Relaxed surfaces of Y6Pd16In7 (Fm-3m)

Miller indices refer to the conventional cell with roughly a = 13.0 Å. A slab's termination, or an adsorbate's site, needn't be the most stable one. Unless it was free, the lattice is the bulk crystal's, which may come from another functional.

A (110) slab (21 In, 48 Pd and 18 Y atoms), relaxed in r2SCAN with the first 29 atoms held:
87
Lattice="9.2487 0 0 0 13.0796 0 0 0 27.5758" pbc="T T F"
Pd 4.624 4.399 12.274
Pd 4.624 8.68 12.274
Y 2.028 0 12.705
Y 7.221 0 12.705
Pd 0 4.954 12.92
Pd 0 8.126 12.92
In 2.312 3.27 12.989
In 6.937 3.27 12.989
In 2.312 9.81 12.989
In 6.937 9.81 12.989
Pd 4.624 1.586 13.058
Pd 4.624 11.494 13.058
Y 2.597 6.54 13.274
Y 6.652 6.54 13.274
Pd 0 2.14 13.704
Pd 0 10.939 13.704
In 0 0 15.301
In 4.624 0 15.301
Pd 2.381 1.586 15.301
Pd 6.867 1.586 15.301
Y 4.624 3.672 15.301
Pd 1.597 4.399 15.301
Pd 7.651 4.399 15.301
In 0 6.54 15.301
Pd 1.597 8.68 15.301
Pd 7.651 8.68 15.301
Y 4.624 9.408 15.301
Pd 2.381 11.494 15.301
Pd 6.867 11.494 15.301
Pd 0 1.902 7.995
Pd 0 11.177 7.995
In 2.354 3.258 8.187
In 6.894 3.258 8.187
In 2.354 9.821 8.187
In 6.894 9.821 8.187
Y 2.468 6.54 8.297
Y 6.781 6.54 8.297
Pd 4.624 1.608 8.474
Pd 4.624 11.472 8.474
Pd 0 4.765 8.563
Pd 0 8.314 8.563
Y 2.085 0 8.721
Y 7.163 0 8.721
Pd 4.624 4.471 8.959
Pd 4.624 8.609 8.959
In 4.624 0 10.727
Pd 2.967 2.135 10.663
Pd 6.282 2.135 10.663
Y 0 2.796 10.669
Pd 2.255 4.919 10.665
Pd 6.994 4.919 10.665
In 0 6.54 10.674
In 4.624 6.54 10.676
Pd 2.255 8.16 10.665
Pd 6.994 8.16 10.665
Y 0 10.284 10.669
Pd 2.967 10.944 10.663
Pd 6.282 10.944 10.663
Pd 0 2.083 17.001
Pd 0 10.997 17.001
Y 2.661 6.54 17.293
Y 6.588 6.54 17.293
Pd 4.624 1.548 17.571
In 2.316 3.267 17.576
In 6.932 3.267 17.576
In 2.316 9.813 17.576
In 6.932 9.813 17.576
Pd 4.624 11.532 17.571
Pd 0 4.958 17.661
Pd 0 8.122 17.661
Y 2.059 0 17.99
Y 7.189 0 17.99
Pd 4.624 4.36 18.378
Pd 4.624 8.719 18.378
Pd 2.238 5.056 19.709
Pd 7.011 5.056 19.709
Pd 2.238 8.024 19.709
Pd 7.011 8.024 19.709
Y 0 3.014 19.826
Y 0 10.065 19.826
Pd 3.001 2.203 19.863
Pd 6.248 2.203 19.863
Pd 3.001 10.876 19.863
Pd 6.248 10.876 19.863
In 0 6.54 19.986
In 4.624 0 20.087
In 4.624 6.54 20.093

A (110) slab (21 In, 48 Pd and 18 Y atoms), relaxed in r2SCAN with the first 35 atoms held:
87
Lattice="9.2487 0 0 0 13.0796 0 0 0 29.1731" pbc="T T F"
Pd 4.624 4.399 12.274
Pd 4.624 8.68 12.274
Y 2.028 0 12.705
Y 7.221 0 12.705
Pd 0 4.954 12.92
Pd 0 8.126 12.92
In 2.312 3.27 12.989
In 6.937 3.27 12.989
In 2.312 9.81 12.989
In 6.937 9.81 12.989
Pd 4.624 1.586 13.058
Pd 4.624 11.494 13.058
Y 2.597 6.54 13.274
Y 6.652 6.54 13.274
Pd 0 2.14 13.704
Pd 0 10.939 13.704
In 0 0 15.301
In 4.624 0 15.301
Pd 2.381 1.586 15.301
Pd 6.867 1.586 15.301
Y 4.624 3.672 15.301
Pd 1.597 4.399 15.301
Pd 7.651 4.399 15.301
In 0 6.54 15.301
Pd 1.597 8.68 15.301
Pd 7.651 8.68 15.301
Y 4.624 9.408 15.301
Pd 2.381 11.494 15.301
Pd 6.867 11.494 15.301
Pd 0 2.14 16.899
Pd 0 10.939 16.899
Y 2.597 6.54 17.329
Y 6.652 6.54 17.329
Pd 4.624 1.586 17.545
Pd 4.624 11.494 17.545
Pd 0 11.164 8.034
In 2.299 3.26 8.241
In 6.949 3.26 8.241
In 2.346 9.787 8.169
In 6.902 9.787 8.169
Y 2.482 6.52 8.292
Y 6.767 6.52 8.292
Pd 4.624 1.644 8.489
Pd 4.624 11.451 8.466
Pd 0 4.763 8.61
Pd 0 8.283 8.559
Y 2.146 13.012 8.731
Y 7.102 13.012 8.731
Pd 4.624 4.461 8.981
Pd 4.624 8.602 8.954
Pd 2.875 2.075 10.648
Pd 6.373 2.075 10.648
In 4.624 0.007 10.738
Y 0 2.857 10.717
Pd 2.248 4.929 10.686
Pd 7 4.929 10.686
In 0 6.55 10.691
In 4.624 6.541 10.679
Pd 2.256 8.155 10.661
Pd 6.993 8.155 10.661
Y 0 10.287 10.672
Pd 2.984 10.926 10.653
Pd 6.265 10.926 10.653
In 2.324 3.272 17.572
In 6.925 3.272 17.572
In 2.324 9.808 17.577
In 6.925 9.808 17.577
Pd 0 4.955 17.667
Pd 0 8.116 17.675
Y 2.057 0.01 17.941
Y 7.192 0.01 17.941
Pd 4.624 8.595 18.282
Pd 4.624 4.354 18.415
Pd 2.208 5.027 19.726
Pd 7.041 5.027 19.726
Pd 2.971 2.161 19.844
Pd 6.278 2.161 19.844
Y 0 2.973 19.807
Pd 2.248 8.086 19.78
Pd 7.001 8.086 19.78
Y 0 10.057 19.828
Pd 3.013 10.85 19.872
Pd 6.236 10.85 19.872
In 0 6.561 19.984
In 4.624 13.06 20.05
In 4.624 6.414 20.186
Pd 4.624 8.9 21.001

A (111) slab (14 In, 32 Pd and 12 Y atoms), relaxed in r2SCAN with the first 22 atoms held:
58
Lattice="9.2487 0 0 -4.6244 8.0096 0 0 0 29.1987" pbc="T T F"
In 4.624 0 12.342
In -2.312 4.005 12.342
In 2.312 4.005 12.342
Pd 4.624 2.67 13.37
Pd 0 3.495 13.577
Pd -1.597 6.262 13.577
Pd 1.597 6.262 13.577
Y 2.028 1.171 13.997
Y 7.221 1.171 13.997
Y 4.624 5.668 13.997
Pd 4.624 0.08 15.202
Pd 2.381 3.965 15.202
Pd 6.867 3.965 15.202
Pd 0 0 16.049
In 0 2.67 16.117
In 4.624 2.67 16.117
In -2.312 6.675 16.117
In 2.312 6.675 16.117
Pd 0 5.34 16.186
Pd 2.381 1.375 17.033
Pd 6.867 1.375 17.033
Pd 4.624 5.26 17.033
Pd 0 2.723 8.077
Pd -2.266 6.648 8.077
Pd 2.266 6.648 8.077
In 2.359 1.362 8.38
In 6.889 1.362 8.38
In 4.624 5.285 8.38
In 0 5.34 8.581
Pd 0 0 8.745
Pd 4.624 2.67 8.881
Pd -2.237 4.048 9.509
Pd 2.237 4.048 9.509
Pd 0 7.923 9.509
Y 0 2.295 10.738
Y -2.637 6.862 10.738
Y 2.637 6.862 10.738
Pd 3.008 1.737 11.069
Pd 6.241 1.737 11.069
Pd 4.624 4.536 11.069
Pd 0 5.34 11.351
Y -2.018 4.174 18.228
Y 2.018 4.174 18.228
Y 0 7.67 18.228
Pd 0 1.865 18.658
Pd -3.009 7.077 18.658
Pd 3.009 7.077 18.658
Pd 4.624 2.67 18.942
In 2.363 1.364 19.914
In 6.886 1.364 19.914
In 4.624 5.281 19.914
Pd 0 0 20.774
Pd 4.624 0.409 21.033
Pd 2.666 3.8 21.033
Pd 6.583 3.8 21.033
Y 0 2.907 21.352
Y -2.107 6.556 21.352
Y 2.107 6.556 21.352

A (331) slab (28 In, 64 Pd and 24 Y atoms), relaxed in r2SCAN with the first 44 atoms held:
116
Lattice="9.2487 0 0 4.6244 20.1571 0 0 0 27.3027" pbc="T T F"
Pd 4.624 15.85 11.461
Pd 1.597 5.343 11.633
Pd 7.651 5.343 11.633
Pd 4.624 18.768 11.578
Pd 9.249 12.075 11.687
Y 4.624 4.635 11.8
Pd 4.624 12.762 12.189
Y 7.221 14.387 12.169
Y 11.276 14.387 12.169
Pd 2.381 2.605 12.278
Pd 6.867 2.605 12.278
In 4.624 1.061 12.642
In 9.249 1.061 12.642
In 6.937 11.139 12.642
In 11.561 11.139 12.642
Pd 7.006 19.674 13.006
Pd 11.492 19.674 13.006
Y 2.597 7.891 13.115
Y 6.652 7.891 13.115
Pd 9.249 9.516 13.096
Y 9.249 17.644 13.485
Pd 4.624 10.204 13.597
Pd 9.249 3.511 13.706
Pd 6.222 16.936 13.651
Pd 12.276 16.936 13.651
Pd 9.249 6.429 13.823
In 2.312 4.774 14.142
In 6.937 4.774 14.142
In 4.624 14.853 14.142
Pd 4.624 3.119 14.461
Pd 4.624 6.037 14.579
Pd 3.027 12.769 14.633
Pd 6.222 12.769 14.633
Pd 4.624 19.501 14.688
Y 9.249 12.061 14.8
Pd 4.624 0.032 15.189
Y 2.028 1.657 15.169
Y 7.221 1.657 15.169
Pd 7.006 10.031 15.279
Pd 11.492 10.031 15.279
In 4.624 8.487 15.643
In 9.249 8.487 15.643
In 6.937 18.566 15.643
In 11.561 18.566 15.643
Pd 5.939 2.012 7.955
In 11.515 10.145 8.035
In 6.98 10.168 8.043
Pd 4.631 8.708 8.059
In 9.163 19.963 8.087
Pd 4.618 11.529 8.188
Pd 9.257 8.379 8.64
Pd 7.467 18.025 8.712
Pd 10.939 18.005 8.711
Y 4.605 17.314 8.932
Pd 4.665 4.76 8.975
Pd 9.251 11.161 8.983
Pd 9.303 5.498 9.305
Y 2.646 6.985 9.281
Y 6.639 7.012 9.279
In 9.248 13.801 9.429
In 2.229 3.712 9.476
In 7.131 3.783 9.468
Pd 6.85 15.312 9.489
Pd 11.639 15.312 9.495
In 4.618 13.808 9.579
Pd 6.858 12.297 10.041
Pd 11.635 12.286 10.038
Y 7.121 0.508 10.089
Pd 4.373 2.075 10.083
Y 2.01 0.428 10.184
Y 4.626 10.144 10.524
Pd 9.274 2.804 10.632
Pd 7.59 9.502 10.644
Pd 10.925 9.494 10.646
Pd 9.249 16.238 10.641
Pd 9.238 19.151 10.846
In 9.254 7.457 11.206
In 6.947 17.495 11.195
In 11.543 17.527 11.185
Pd 2.258 6.924 16.019
Pd 6.973 6.961 16.052
Y 7.278 15.349 16.072
Y 11.222 15.31 16.075
Pd 4.627 16.936 16.066
Y 9.235 4.893 16.487
Pd 9.259 17.652 16.613
Pd 2.99 4.212 16.658
Pd 6.239 4.216 16.653
Pd 4.635 13.868 16.781
Pd 4.598 10.898 16.896
In 4.616 2.027 17.132
In 6.967 12.217 17.069
In 11.534 12.185 17.276
Pd 9.258 10.578 17.428
Pd 9.254 13.527 17.56
Pd 2.77 0.102 17.693
Pd 6.479 0.114 17.685
Y 4.629 19.387 17.745
Pd 4.594 6.886 17.79
Y 2.466 9.015 17.989
Pd 9.229 7.303 18.12
Y 6.715 9.154 18.133
Pd 6.906 17.342 18.113
Pd 11.656 17.353 18.1
Pd 11.682 14.512 18.715
In 4.669 15.987 18.7
In 2.318 5.903 18.833
In 6.889 5.934 18.807
Pd 6.92 14.489 18.769
In 9.295 16.004 18.821
Y 2.072 2.668 18.861
Y 7.152 2.677 18.859
Pd 4.613 4.244 18.863
Pd 9.225 4.578 19.275
Y 4.822 12.63 19.301
Pd 7.516 11.676 19.523

A (311) slab (21 In, 48 Pd and 18 Y atoms), relaxed in r2SCAN with the first 32 atoms held:
87
Lattice="9.2487 0 0 -4.6244 15.3372 0 0 0 28.4217" pbc="T T F"
In 4.624 0 12.239
In -2.312 7.669 12.239
In 2.312 7.669 12.239
Pd 0 12.507 12.658
Pd 2.381 4.859 12.776
Pd 6.867 4.859 12.776
Pd 4.624 11.686 12.884
Pd 0 6.54 12.956
Y 2.028 1.834 13.104
Y 7.221 1.834 13.104
Y 0 9.589 13.589
Pd 4.624 6.888 13.733
In 0 4.183 14.211
In 4.624 4.183 14.211
Pd 3.027 9.278 14.247
Pd 6.222 9.278 14.247
In -2.312 11.852 14.211
In 2.312 11.852 14.211
Pd -1.597 14.425 14.175
Pd 1.597 14.425 14.175
Pd 4.624 1.478 14.689
Y 4.624 14.114 14.833
Y 2.028 6.532 15.318
Y 7.221 6.532 15.318
Pd 0 1.825 15.466
Pd 0 12.017 15.537
Pd 2.381 3.507 15.646
Pd 6.867 3.507 15.646
Pd 4.624 11.196 15.763
In 2.312 0.697 16.183
In 6.937 0.697 16.183
In 4.624 8.366 16.183
Pd 4.624 10.332 7.818
Pd 0 9.59 8.107
In 0 6.896 8.282
Pd 0 4.224 9.029
Pd -2.319 11.832 9.002
Pd 2.319 11.832 9.002
Y -2.56 8.896 9.211
Y 2.56 8.896 9.211
Pd 4.624 13.737 9.286
Y 0 1.226 9.844
Pd 0 13.917 9.939
In 2.376 3.489 10.16
In 6.872 3.489 10.16
Pd -1.717 6.093 10.205
Pd 1.717 6.093 10.205
In 0 11.218 10.249
In 4.624 11.204 10.262
Pd 2.86 0.836 10.364
Pd 6.388 0.836 10.364
Pd 0 8.455 10.802
Y 4.624 5.794 10.955
Y -2.6 13.537 11.337
Y 2.6 13.537 11.337
Pd 4.624 8.829 11.527
Pd 0 3.562 11.643
Pd 4.624 2.846 11.691
Pd -2.226 10.481 11.723
Pd 2.226 10.481 11.723
Pd 4.624 5.494 16.684
Pd -2.392 13.238 16.726
Pd 2.392 13.238 16.726
Pd 0 4.681 16.9
Y -1.969 10.149 16.976
Y 1.969 10.149 16.976
Pd 0 14.939 16.97
Y 4.624 2.604 17.431
Pd 4.624 15.263 17.655
Pd 1.477 2.268 18.137
Pd 7.771 2.268 18.137
Pd 2.964 7.434 18.098
Pd 6.284 7.434 18.098
In 2.356 4.818 18.233
In 6.893 4.818 18.233
In 0 12.514 18.152
In 4.624 12.606 18.209
Y 0 7.272 18.435
Pd 4.624 9.901 18.537
Y -2.045 14.905 19.136
Y 2.045 14.905 19.136
Pd 0 10.042 19.343
Pd -2.312 11.807 19.356
Pd 2.312 11.807 19.356
In -2.48 9.183 20.086
In 2.48 9.183 20.086
Pd 0 13.482 20.557
